Relaxed surfaces of Hf3O (R-3c)

Miller indices refer to the conventional cell with roughly a = 5.5 Å, c = 15.2 Å. A slab's termination, or an adsorbate's site, needn't be the most stable one. Unless it was free, the lattice is the bulk crystal's, which may come from another functional.

A (0001) slab (36 Hf and 12 O atoms), relaxed in PBEsol:
48
Lattice="5.5243 0 0 0 9.5684 0 0 0 30.2229" pbc="T T F"
O 5.503 9.566 7.782
Hf 0.949 1.528 8.735
Hf 3.737 0.054 8.804
Hf 0.925 4.783 8.818
Hf 0.859 7.977 8.772
Hf 3.698 3.239 8.878
Hf 3.653 6.357 8.877
O 2.745 1.591 10.062
O 0.011 6.38 10.068
Hf 4.591 1.607 11.291
Hf 1.816 3.164 11.275
Hf 4.629 4.794 11.298
Hf 1.832 6.4 11.286
Hf 4.591 7.966 11.285
Hf 1.846 9.558 11.28
O 5.519 3.197 12.572
O 2.762 7.965 12.571
Hf 0.902 1.591 13.843
Hf 0.927 7.99 13.849
Hf 3.688 9.551 13.847
Hf 3.697 3.205 13.859
Hf 0.933 4.762 13.857
Hf 3.662 6.387 13.86
O 0 0 15.111
O 2.762 4.784 15.111
Hf 1.836 0.017 16.376
Hf 4.598 1.579 16.374
Hf 1.862 3.181 16.363
Hf 4.591 4.807 16.366
Hf 1.827 6.364 16.364
Hf 4.623 7.977 16.38
O 2.762 1.603 17.652
O 0.006 6.371 17.651
Hf 3.678 0.011 18.943
Hf 0.934 1.603 18.938
Hf 3.692 3.168 18.937
Hf 0.895 4.774 18.925
Hf 3.708 6.404 18.948
Hf 0.934 7.961 18.932
O 5.513 3.189 20.155
O 2.779 7.977 20.161
Hf 1.872 3.212 21.346
Hf 1.827 6.33 21.345
Hf 4.599 4.785 21.405
Hf 1.788 9.515 21.419
Hf 4.665 1.592 21.451
Hf 4.576 8.04 21.488
O 0.021 0.002 22.441

A (0001) slab (18 Hf and 6 O atoms), relaxed in PBEsol with the first 8 atoms held:
24
Lattice="5.5243 0 0 -2.7621 4.7842 0 0 0 28.9543" pbc="T T F"
O 0 3.189 12.574
Hf 0.899 1.595 13.843
Hf -1.831 3.208 13.843
Hf 0.931 4.766 13.843
O 0 0 15.111
Hf 1.831 0.018 16.38
Hf 4.593 1.576 16.38
Hf 1.863 3.189 16.38
O 0 0 7.79
Hf 3.74 0.027 8.803
Hf 0.916 1.532 8.803
Hf 3.631 3.225 8.803
O 2.762 1.595 10.07
Hf -0.926 1.605 11.289
Hf 1.835 3.18 11.289
Hf -0.91 4.783 11.289
O 2.762 1.595 17.664
Hf 3.657 0.005 18.95
Hf 0.938 1.614 18.95
Hf 3.691 3.165 18.95
O 0 3.189 20.171
Hf -0.912 1.586 21.4
Hf 1.845 3.201 21.4
Hf -0.933 4.781 21.4

A (11-23) slab (60 Hf and 20 O atoms), relaxed in PBEsol:
80
Lattice="9.5684 0 0 -3.1895 11.5547 0 0 0 27.1301" pbc="T T F"
O 6.378 4.94 7.748
O 0.059 2.629 8.496
Hf 6.491 6.827 8.516
O -1.557 8.448 8.527
Hf 8.015 1.048 8.647
Hf 1.623 1.106 8.612
Hf 4.836 1.069 8.605
Hf 0.012 6.889 8.646
Hf 3.204 6.893 8.642
Hf 7.986 4.16 8.79
Hf 4.829 4.249 8.923
Hf 3.19 10.027 8.947
Hf 1.545 4.201 8.98
Hf -0.046 9.994 8.987
Hf 6.423 10.019 9.037
O 3.193 0.415 9.929
O 1.57 6.165 9.942
Hf -0.011 2.386 10.912
Hf 3.227 2.406 10.925
Hf 6.401 2.416 10.883
Hf -1.595 8.193 10.933
Hf 1.611 8.185 10.929
Hf 4.77 8.162 10.918
O 4.782 3.972 11.13
O 3.198 9.743 11.145
Hf -0.009 5.493 11.346
Hf 3.165 5.498 11.327
Hf 1.599 11.293 11.323
Hf 6.365 5.536 11.356
Hf -1.556 11.311 11.351
Hf 4.763 11.304 11.369
O 7.973 1.742 12.371
O 6.372 7.508 12.354
Hf 4.775 3.721 13.34
Hf 3.18 9.49 13.349
Hf 6.398 9.5 13.336
Hf 1.593 3.74 13.385
Hf 7.994 3.72 13.353
Hf -0.005 9.519 13.385
O 0 5.282 13.565
O -1.595 11.06 13.565
Hf 0.005 1.046 13.745
Hf -1.593 6.824 13.745
Hf 3.17 1.065 13.794
Hf 6.389 1.074 13.781
Hf 1.574 6.844 13.777
Hf 4.793 6.844 13.79
O 3.196 3.056 14.776
O 1.595 8.822 14.759
Hf 3.203 5.029 15.774
Hf 0.009 5.071 15.784
Hf 6.403 5.066 15.803
Hf -1.633 10.808 15.779
Hf 1.616 10.815 15.761
Hf 4.78 10.826 15.807
O 6.37 0.822 15.985
O 4.786 6.593 16
Hf 1.595 2.372 16.197
Hf 4.798 2.403 16.212
Hf 7.957 2.38 16.201
Hf 3.167 8.149 16.247
Hf 0.011 8.178 16.218
Hf 6.342 8.159 16.206
O 7.998 4.4 17.188
O 6.375 10.15 17.201
Hf 3.146 0.545 18.093
Hf 0.046 0.57 18.143
Hf 6.378 0.537 18.183
Hf 4.739 6.315 18.207
Hf -1.545 6.364 18.15
Hf 1.582 6.405 18.34
Hf -0.012 3.675 18.484
Hf 6.365 3.672 18.488
Hf -1.623 9.459 18.518
Hf 1.553 9.517 18.483
Hf 4.732 9.496 18.525
O 1.557 2.117 18.603
Hf 3.077 3.737 18.614
O -0.059 7.935 18.634
O 3.19 5.625 19.383

A (01-12) slab (36 Hf and 12 O atoms), relaxed in PBEsol:
48
Lattice="5.9934 0 0 0 11.0486 0 0 0 27.1515" pbc="T T F"
Hf 3.62 3.798 7.721
Hf 0.632 4.539 7.731
Hf 2.792 1.047 8.933
Hf 5.779 1.905 8.928
Hf 2.781 6.396 8.98
Hf 5.79 7.262 8.998
O 0.909 0.05 9.299
O 3.902 8.243 9.357
O 3.888 2.779 9.6
O 0.895 5.528 9.648
Hf 1.934 9.253 9.995
Hf 4.929 10.101 10.027
Hf 1.954 3.684 10.304
Hf 4.955 4.606 10.29
Hf 1.101 0.877 11.486
Hf 4.149 1.858 11.565
Hf 1.143 6.442 11.637
Hf 4.088 7.39 11.562
Hf 0.256 9.201 12.811
Hf 3.259 10.094 12.841
Hf 0.273 3.709 12.996
Hf 3.262 4.619 12.976
O 1.355 11.027 13.494
O 4.349 2.762 13.576
O 4.349 8.286 13.576
O 1.35 5.546 13.657
Hf 5.436 0.905 14.176
Hf 2.432 1.815 14.156
Hf 5.439 6.479 14.311
Hf 2.449 7.372 14.341
Hf 1.561 10.131 15.515
Hf 4.549 3.667 15.586
Hf 4.61 9.183 15.59
Hf 1.603 4.647 15.665
Hf 0.751 1.84 16.848
Hf 3.743 0.919 16.862
Hf 3.769 6.472 17.124
Hf 0.77 7.319 17.156
O 1.809 11.045 17.504
O 4.81 2.746 17.551
O 4.796 8.33 17.795
O 1.796 5.475 17.853
Hf 2.919 3.62 18.223
Hf 5.906 4.477 18.219
Hf 2.908 9.311 18.154
Hf 5.917 10.177 18.172
Hf 2.072 0.986 19.421
Hf 5.078 1.726 19.431

A (10-10) slab (42 Hf and 14 O atoms), relaxed in PBEsol:
56
Lattice="5.5243 0 0 0 15.2229 0 0 0 24.6053" pbc="T T F"
O 2.735 2.552 7.545
O 2.789 10.164 7.545
Hf 4.378 1.319 7.617
Hf 4.537 6.272 7.643
Hf 1.147 8.931 7.617
Hf 0.987 13.884 7.643
Hf 1.06 3.826 7.681
Hf 4.464 11.437 7.681
Hf 1.721 1.253 9.032
O 0.12 7.6 9.012
Hf 3.804 8.864 9.032
O 5.404 15.212 9.012
Hf 3.708 3.803 9.123
Hf 1.958 6.35 9.147
Hf 1.816 11.414 9.123
Hf 3.566 13.962 9.147
Hf 4.568 1.297 10.69
Hf 0.988 3.824 10.745
O 2.828 5.077 10.736
Hf 4.68 6.348 10.687
Hf 0.957 8.909 10.69
Hf 4.536 11.435 10.745
O 2.696 12.688 10.736
Hf 0.844 13.96 10.687
Hf 1.794 1.244 12.293
O 0 2.537 12.303
Hf 3.73 3.83 12.312
Hf 1.925 6.343 12.303
Hf 3.73 8.856 12.293
O 0 10.149 12.303
Hf 1.794 11.441 12.312
Hf 3.599 13.954 12.303
Hf 4.536 1.251 13.86
Hf 0.957 3.777 13.915
Hf 4.68 6.338 13.918
O 2.828 7.609 13.87
Hf 0.988 8.862 13.86
Hf 4.568 11.388 13.915
Hf 0.844 13.949 13.918
O 2.696 15.22 13.87
Hf 1.816 1.271 15.482
Hf 1.958 6.336 15.459
Hf 3.708 8.883 15.482
Hf 3.566 13.947 15.459
Hf 3.804 3.822 15.574
O 0.12 5.085 15.593
Hf 1.721 11.433 15.574
O 5.404 12.697 15.593
Hf 4.464 1.249 16.925
Hf 1.06 8.86 16.925
Hf 1.147 3.755 16.988
Hf 4.537 6.414 16.962
Hf 4.378 11.366 16.988
Hf 0.987 14.025 16.962
O 2.789 2.522 17.06
O 2.735 10.133 17.06

A (11-20) slab (24 Hf and 8 O atoms), relaxed in PBEsol with the first 11 atoms held:
32
Lattice="5.9934 0 0 0.9015 8.101 0 0 0 25.1492" pbc="T T F"
Hf 1.084 0.659 11.194
Hf 5.36 3.391 11.194
Hf 3.673 6.076 11.226
O 2.997 0 12.125
O 3.447 4.05 12.125
Hf 3.222 2.025 13.024
Hf 1.535 4.71 13.056
Hf 5.811 7.442 13.056
Hf 0.225 2.025 13.988
Hf 4.531 4.71 13.956
Hf 2.814 7.442 13.956
Hf 1.561 4.76 7.6
Hf 5.785 7.391 7.6
Hf 3.222 2.025 7.713
Hf 0.225 2.025 8.479
Hf 4.508 4.732 8.491
Hf 2.838 7.42 8.491
O 5.981 0.006 9.345
O 0.463 4.045 9.345
Hf 4.089 0.654 10.301
Hf 2.355 3.397 10.301
Hf 0.676 6.076 10.265
O 5.983 0.011 14.876
O 0.461 4.039 14.876
Hf 0.676 6.076 15.702
Hf 4.084 0.596 15.931
Hf 2.361 3.454 15.931
Hf 1.121 0.656 16.64
Hf 5.323 3.394 16.64
Hf 3.673 6.076 16.784
O 3.645 4.136 17.486
O 3.701 8.016 17.486

A (10-11) slab (36 Hf and 12 O atoms), relaxed in PBEsol:
48
Lattice="5.5243 0 0 0 10.638 0 0 0 28.6923" pbc="T T F"
Hf 1.771 0.197 7.741
Hf 3.841 8.562 8.413
Hf 0.94 3.071 8.464
O 2.784 1.879 8.581
O 0.023 7.308 8.673
Hf 4.66 0.776 9.063
Hf 1.697 6.127 9.061
Hf 3.583 3.558 9.803
Hf 0.913 8.952 9.832
Hf 4.538 6.492 10.431
Hf 1.864 1.172 10.58
O 2.738 5.317 10.855
O 0.018 0.007 10.972
Hf 0.908 4.119 11.28
Hf 3.735 9.422 11.327
Hf 4.635 1.717 12.077
Hf 1.839 7.004 12.051
Hf 3.69 4.603 12.789
Hf 0.946 9.9 12.838
O 0.003 3.394 13.212
O 2.772 8.682 13.206
Hf 1.846 2.197 13.606
Hf 4.602 7.473 13.592
Hf 0.901 5.065 14.346
Hf 3.657 10.384 14.346
Hf 4.602 2.657 15.1
Hf 1.846 7.933 15.086
O 2.772 1.448 15.487
O 0.003 6.736 15.48
Hf 0.946 0.23 15.854
Hf 3.69 5.527 15.903
Hf 1.839 3.126 16.641
Hf 4.635 8.413 16.615
Hf 3.735 0.708 17.365
Hf 0.908 6.011 17.413
O 0.018 10.123 17.72
O 2.738 4.813 17.837
Hf 1.864 8.958 18.112
Hf 4.538 3.638 18.261
Hf 0.913 1.178 18.86
Hf 3.583 6.572 18.889
Hf 1.697 4.003 19.631
Hf 4.66 9.354 19.629
O 0.023 2.822 20.02
O 2.784 8.251 20.111
Hf 0.94 7.059 20.228
Hf 3.841 1.568 20.279
Hf 1.771 9.933 20.951

A (11-26) slab (36 Hf and 12 O atoms), relaxed in PBEsol:
48
Lattice="8.151 0 0 -3.7441 8.8054 0 0 0 24.9943" pbc="T T F"
Hf 2.315 4.36 7.631
Hf 1.083 7.414 7.649
O 4.492 3.654 7.659
Hf 3.693 1.548 7.751
O 0.391 3.615 7.888
Hf 6.555 2.879 8.097
Hf 5.144 5.633 8.248
Hf 3.789 8.646 8.248
Hf -0.174 5.158 9.33
Hf 1.113 2.176 9.357
Hf -1.389 8.071 9.377
O 4.7 7.198 9.663
O 0.622 7.195 9.772
Hf 5.183 0.442 10.013
Hf 3.974 3.417 9.997
Hf 2.663 6.326 9.989
Hf 4.304 8.746 11.234
Hf 6.79 2.868 11.251
Hf 5.491 5.843 11.275
O 0.686 2.013 11.529
O 4.778 2.034 11.541
Hf 2.724 1.191 11.861
Hf 1.449 4.077 11.899
Hf 0.204 7.012 11.892
Hf 5.529 0.624 13.103
Hf 4.283 3.56 13.096
Hf 3.009 6.445 13.134
O 0.954 5.602 13.453
O 5.047 5.623 13.465
Hf 0.242 1.793 13.719
Hf -1.057 4.768 13.743
Hf -2.316 7.696 13.761
Hf 3.07 1.311 15.006
Hf 1.759 4.219 14.998
Hf 0.549 7.194 14.981
O 5.11 0.441 15.222
O 1.032 0.438 15.331
Hf 4.619 5.46 15.637
Hf 3.378 8.371 15.617
Hf 5.907 2.479 15.665
Hf 0.589 2.004 16.747
Hf -1.8 7.796 16.746
Hf -0.822 4.757 16.897
O 5.342 4.021 17.107
Hf 2.04 6.089 17.244
Hf 4.65 0.223 17.346
O 1.24 3.982 17.336
Hf 3.417 3.277 17.363

A (21-31) slab (36 Hf and 12 O atoms), relaxed in PBEsol with the first 18 atoms held:
48
Lattice="5.9934 0 0 -1.6444 12.4615 0 0 0 25.4814" pbc="T T F"
Hf 3.673 6.338 10.799
Hf 4.081 0.849 11.091
O 3.898 8.512 11.227
Hf 5.36 3.713 11.363
Hf 4.124 10.686 11.655
Hf 1.084 1.049 11.968
O 3.447 4.562 12.125
Hf -0.182 8.075 12.281
Hf 1.127 10.899 12.595
Hf 1.535 5.411 12.887
O 2.997 0.612 13.023
Hf 2.814 8.274 13.158
Hf 3.222 2.786 13.451
Hf 4.531 5.611 13.764
O 0.902 9.124 13.92
Hf 4.91 0.176 14.077
Hf 0.225 3 14.39
Hf -1.011 9.973 14.683
Hf 1.663 4.126 7.616
O 1.551 12 7.778
Hf 2.651 6.999 7.99
Hf 3.199 1.605 8.17
Hf 4.474 4.403 8.432
O 0.889 7.955 8.613
Hf 3.221 11.413 8.748
Hf 0.23 1.794 9.077
Hf -0.985 8.719 9.296
O 0.463 3.963 9.419
Hf 0.259 11.671 9.409
Hf 0.622 6.115 9.827
Hf 1.988 8.932 10.199
O -1.641 12.444 10.324
Hf 2.367 3.517 10.504
O 0.463 5.181 14.835
Hf 1.881 0.372 14.918
Hf 0.62 7.388 15.271
Hf 2.022 10.176 15.564
O -0.02 1.227 15.714
Hf 2.319 4.806 16.011
Hf 3.648 7.616 16.318
Hf 3.999 2.072 16.366
Hf 5.31 4.954 16.7
O 3.97 9.787 16.698
Hf 4.112 11.899 16.99
Hf 1.079 2.246 17.273
O 3.586 5.84 17.317
Hf -0.05 9.298 17.442
Hf 0.955 12.157 17.72

A (20-25) slab (72 Hf and 24 O atoms), relaxed in PBEsol:
96
Lattice="11.0486 0 0 -2.7621 12.9063 0 0 0 26.2858" pbc="T T F"
O 10.58 0.132 7.515
Hf 3.62 4.979 7.989
Hf 9.117 5.013 8.008
Hf 10.151 2.035 8.147
Hf 4.423 1.98 8.176
O 5.488 3.856 8.374
O -0.028 3.956 8.414
Hf 1.058 11.879 8.411
Hf 6.402 11.96 8.393
Hf 1.884 8.936 8.813
Hf 7.347 8.93 8.766
Hf 0.837 5.893 9.041
Hf 6.339 5.86 9.032
Hf 7.342 2.983 9.204
Hf -1.803 12.848 9.2
Hf 1.819 3.006 9.276
O 0.062 7.933 9.331
O 5.563 7.926 9.339
Hf 6.346 0.031 9.588
Hf -0.8 9.897 9.829
Hf 4.682 9.866 9.908
Hf 3.705 7.012 10.137
Hf 9.237 7.051 10.114
O -0.01 11.901 10.291
O 5.473 11.885 10.324
Hf 4.598 3.877 10.526
Hf 10.112 3.946 10.547
Hf 3.611 0.952 10.827
Hf 9.154 0.976 10.817
Hf 7.374 10.906 11.066
Hf 1.806 10.881 11.153
O 2.708 2.929 11.295
O 8.243 2.944 11.269
Hf 6.483 7.896 11.429
Hf 0.953 7.898 11.452
Hf 1.909 4.968 11.72
Hf 7.424 4.972 11.688
Hf 0.867 1.949 12.041
Hf 6.434 1.97 12.073
O 2.822 6.922 12.202
O 8.337 6.929 12.183
Hf -0.968 11.898 12.266
Hf 4.579 11.879 12.351
Hf -1.829 8.939 12.636
Hf 3.689 8.932 12.658
Hf -0.896 5.946 12.975
Hf 4.632 5.912 12.976
O 8.285 10.898 13.114
O 2.763 10.876 13.171
Hf 3.658 2.921 13.31
Hf 9.179 2.955 13.31
Hf 1.829 12.834 13.649
Hf 7.36 12.842 13.628
Hf 6.47 9.894 13.935
Hf 0.968 9.876 14.02
O -0.06 1.945 14.083
O 5.474 1.938 14.103
Hf 1.895 6.919 14.245
Hf 7.377 6.897 14.213
Hf 0.853 3.899 14.566
Hf 6.386 3.895 14.598
Hf 1.81 0.969 14.834
Hf 7.328 0.971 14.856
O 0.054 5.939 14.99
O 5.567 5.923 15.017
Hf -1.806 10.892 15.132
Hf 3.674 10.867 15.22
Hf -0.849 7.915 15.459
Hf 4.657 7.891 15.469
Hf 3.698 4.921 15.739
Hf 9.213 4.991 15.759
O 0.01 9.873 15.994
O 5.576 9.889 15.962
Hf 10.106 1.855 16.149
Hf 4.574 1.816 16.172
Hf 6.367 11.907 16.378
Hf 0.8 11.877 16.457
Hf 7.465 8.836 16.697
O 8.247 0.941 16.946
O 2.7 0.934 16.955
Hf 0.943 5.861 17.01
Hf 6.469 5.884 17.082
Hf 1.803 8.926 17.086
Hf 1.925 2.974 17.245
Hf 7.472 3.008 17.254
Hf -1.884 12.837 17.473
Hf 3.701 12.844 17.519
O 2.79 4.911 17.872
O 8.323 5.011 17.911
Hf 4.647 9.814 17.893
Hf -1.058 9.895 17.875
Hf 3.66 6.832 18.139
Hf 9.388 6.887 18.11
Hf 4.693 3.854 18.278
Hf 10.19 3.888 18.297
O 3.231 8.736 18.77
